Relaxed point defects in Ca4P2O (I4/mmm)

Each is one defect in a periodic cell, named by the atoms that it adds and removes. Nearby atoms may have rearranged, and its site needn't be the most stable one. Unless it was free, the lattice is the bulk crystal's, which may come from another functional.

One interstitial H atom (Ca28HO7P14, charge +1), loosely relaxed in r2SCAN:
50
Lattice="8.9713 -4.4857 0 2.2428 6.7285 -7.5216 2.2428 6.7285 7.5216" pbc="T T T"
Ca 6.734 4.487 -7.515
O 2.248 6.726 -7.475
P 4.48 4.496 -5.474
P 8.985 4.49 -5.456
Ca 2.291 6.712 -4.983
Ca 6.797 2.256 -4.912
Ca 6.666 6.75 -4.929
Ca 8.853 -0.182 -2.607
H 9.977 2.242 -2.61
Ca 4.542 4.395 -2.617
Ca 8.881 4.692 -2.608
Ca 4.542 9.069 -2.606
P 2.232 2.234 -2.055
P 6.751 2.232 -2.058
P 2.355 6.733 -2.071
P 6.697 6.741 -2.055
P 11.203 6.735 -2.049
O 8.976 0 -0.068
O 4.481 4.492 -0.071
O 8.974 4.489 -0.063
O 4.478 8.965 -0.052
Ca 8.965 -2.249 0.033
Ca 2.25 0 -0.044
O 4.491 0.002 -0.008
Ca 6.729 -0.002 0.033
Ca 4.494 2.24 0
Ca 8.958 2.242 -0.021
Ca 2.244 4.439 0.012
Ca 6.727 4.48 -0.007
Ca 11.212 4.534 0.031
Ca 6.73 8.987 0.018
O 8.971 8.973 0.006
Ca 11.214 8.964 -0.011
Ca 4.492 11.215 -0.002
Ca 4.523 6.73 0.06
Ca 8.958 6.739 0.054
P 2.253 2.249 2.047
P 11.203 2.243 2.023
P 6.739 2.255 2.045
P 6.716 6.719 2.049
P 11.222 6.731 2.062
Ca 8.983 0.013 2.615
Ca 8.929 4.429 2.606
Ca 4.509 4.483 2.617
Ca 4.496 8.988 2.62
Ca 6.714 2.241 4.924
Ca 2.245 6.733 4.895
Ca 6.743 6.728 4.912
P 4.484 4.484 5.466
P 8.973 4.467 5.468

One interstitial H atom (Ca28HO7P14, charge -1), relaxed in r2SCAN:
50
Lattice="8.9713 -4.4857 0 2.2428 6.7285 -7.5216 2.2428 6.7285 7.5216" pbc="T T T"
P 8.851 4.506 -5.583
P 4.507 4.499 -5.517
Ca 6.697 2.29 -4.949
Ca 11.252 2.512 -4.907
Ca 6.735 6.727 -4.928
H 11.221 4.484 -3.806
Ca 9.02 0.096 -2.659
Ca 9.225 4.44 -2.721
Ca 4.25 9.011 -2.716
Ca 4.435 4.531 -2.642
P 6.788 2.224 -2.085
P 2.263 2.255 -2.095
P 6.729 6.73 -2.079
P 2.241 6.647 -1.998
P 11.217 6.809 -1.996
Ca 8.98 -2.242 -0.19
O 4.49 0 -0.167
Ca 4.53 2.241 -0.083
O 4.514 4.485 -0.088
Ca 6.759 4.479 -0.128
Ca 6.703 8.982 -0.121
O 8.948 8.972 -0.082
O 8.971 -4.459 0.002
Ca 2.247 0.012 -0.047
Ca 6.732 -0.017 -0.043
O 8.978 -0.026 0.01
Ca 2.263 4.463 0.02
Ca 4.498 6.728 -0.033
Ca 8.964 6.731 -0.031
Ca 11.203 8.998 0.02
Ca 8.985 2.218 0.069
O 8.988 4.476 0.08
Ca 11.215 4.489 0.08
O 4.472 8.982 0.072
Ca 4.475 11.239 0.062
P 2.366 2.225 1.934
P 6.706 2.235 2.004
P 2.283 6.703 2.029
P 6.729 6.735 2.001
P 11.178 6.761 2.028
Ca 8.954 -0.275 2.614
Ca 4.53 4.434 2.572
Ca 8.931 4.528 2.574
Ca 4.529 8.924 2.573
Ca 6.785 2.196 4.881
Ca 11.167 2.152 4.865
Ca 6.735 6.733 4.885
P 4.433 4.498 5.437
P 8.962 4.468 5.425
Ca 6.69 4.487 7.436

One interstitial H atom (Ca28HO7P14, atomic moments summing to 0.5 μB), relaxed in r2SCAN:
50
Lattice="8.9713 -4.4857 0 2.2428 6.7285 -7.5216 2.2428 6.7285 7.5216" pbc="T T T"
P 8.929 4.499 -5.556
P 4.513 4.501 -5.515
Ca 6.704 2.258 -4.947
Ca 11.232 2.387 -4.935
Ca 6.73 6.727 -4.934
H 11.215 4.515 -3.778
Ca 8.994 0.058 -2.66
Ca 9.083 4.467 -2.668
Ca 4.375 9.002 -2.665
Ca 4.475 4.512 -2.645
P 6.773 2.239 -2.083
P 2.257 2.251 -2.086
P 6.737 6.72 -2.079
P 2.248 6.704 -2.037
P 11.221 6.738 -2.04
Ca 8.977 -2.243 -0.14
Ca 2.246 0.003 -0.051
O 4.49 -0.001 -0.124
Ca 4.516 2.24 -0.071
O 4.498 4.484 -0.066
Ca 6.743 4.484 -0.076
Ca 6.719 8.97 -0.079
O 8.966 8.971 -0.068
Ca 6.733 -0.006 -0.049
O 8.978 -0.012 -0.018
Ca 8.973 2.231 0.022
Ca 2.254 4.471 -0.012
O 8.981 4.48 0.044
Ca 4.499 6.727 -0.028
Ca 8.965 6.728 -0.024
O 4.482 8.975 0.038
Ca 11.211 8.986 -0.01
Ca 4.492 11.224 0.031
Ca 11.217 4.485 0.054
P 2.287 2.233 1.969
P 6.704 2.233 2.007
P 2.26 6.705 2.014
P 6.729 6.733 2.007
P 11.201 6.761 2.013
Ca 8.961 -0.135 2.579
Ca 4.518 4.463 2.574
Ca 8.941 4.502 2.575
Ca 4.523 8.944 2.575
Ca 6.741 2.222 4.878
Ca 2.235 6.675 4.863
Ca 6.732 6.727 4.883
P 4.455 4.482 5.436
P 8.97 4.467 5.438
O 11.215 2.253 7.495
Ca 6.699 4.486 7.451
